Relaxed point defects in CoAl (Pm-3m)

Each is one defect in a periodic cell, named by the atoms that it adds and removes. Nearby atoms may have rearranged, and its site needn't be the most stable one. Unless it was free, the lattice is the bulk crystal's, which may come from another functional.

One interstitial H atom (Al16Co16H), relaxed in PBEsol with the lattice free:
33
Lattice="5.649 5.649 0 0 5.649 5.692 5.649 -5.649 0" pbc="T T T"
Co 5.651 0.035 0.001
Al 4.243 -1.373 1.413
Al 7.059 -1.373 1.413
Al 4.243 1.443 1.413
Al 7.059 1.443 1.413
Al 1.437 1.47 1.413
Al 9.865 1.47 1.413
Al 4.216 4.249 1.413
Al 7.086 4.249 1.413
H 5.651 5.684 1.413
Co 5.651 -2.8 2.835
Co 2.816 0.035 2.835
Co 5.651 0.035 2.826
Co 8.486 0.035 2.835
Co 2.827 2.859 2.838
Co 5.651 2.87 2.835
Co 8.476 2.859 2.838
Co 5.651 5.684 2.942
Al 4.231 1.455 4.243
Al 7.071 1.455 4.243
Al 1.422 4.264 4.243
Al 9.88 4.264 4.243
Al 4.231 4.264 4.275
Al 7.071 4.264 4.275
Al 4.231 7.104 4.275
Al 7.071 7.104 4.275
Co 5.651 0.035 5.576
Co 5.651 2.849 5.683
Co 2.827 2.859 5.681
Co 8.476 2.859 5.681
Co 2.816 5.684 5.683
Co 8.486 5.684 5.683
Co 5.651 8.519 5.683
